Relaxed crystal structures

Li2MnCrO4 (C2/c), relaxed in r2SCAN+U:
{"group": "C2/c", "cell": {"a": 8.076, "b": 8.167, "c": 5.87, "beta": 132.33}, "sites": [["Li", "4a", 0, 0, 0], ["Li", "4c", 0.25, 0.25, 0], ["Mn", "4d", 0.25, 0.25, 0.5], ["Cr", "4b", 0, 0.5, 0], ["O", "8f", 0.0196, 0.2566, 0.5134], ["O", "8f", 0.2292, 0.4898, 0.4644]]}

MnSO4·H2O (C2/c), relaxed in r2SCAN+U:
{"group": "C2/c", "cell": {"a": 6.924, "b": 7.915, "c": 7.886, "beta": 116.79}, "sites": [["Mn", "4b", 0, 0.5, 0], ["S", "4e", 0, 0.1606, 0.25], ["O", "8f", 0.1654, 0.0547, 0.3969], ["O", "8f", 0.1065, 0.2709, 0.1634], ["O", "4e", 0, 0.6436, 0.25], ["H", "8f", 0.1289, 0.7159, 0.289]]}

MnCrO(PO4) (C2/c), relaxed in r2SCAN+U:
{"group": "C2/c", "cell": {"a": 7.62, "b": 7.701, "c": 7.155, "beta": 121.45}, "sites": [["Mn", "4b", 0, 0.5, 0], ["Cr", "4c", 0.25, 0.25, 0], ["P", "4e", 0, 0.116, 0.25], ["O", "8f", 0.1808, 0.9994, 0.4096], ["O", "8f", 0.0778, 0.2374, 0.1379], ["O", "4e", 0, 0.6491, 0.25]]}

Mn2WO5 (I41/amd), relaxed in r2SCAN+U:
{"group": "I4_1/amd", "origin": 2, "cell": {"a": 5.976, "c": 12.915}, "sites": [["Mn", "8d", 0, 0, 0.5], ["W", "4a", 0, 0.75, 0.125], ["O", "4b", 0, 0.25, 0.375], ["O", "16h", 0, 0.5018, 0.2008]]}
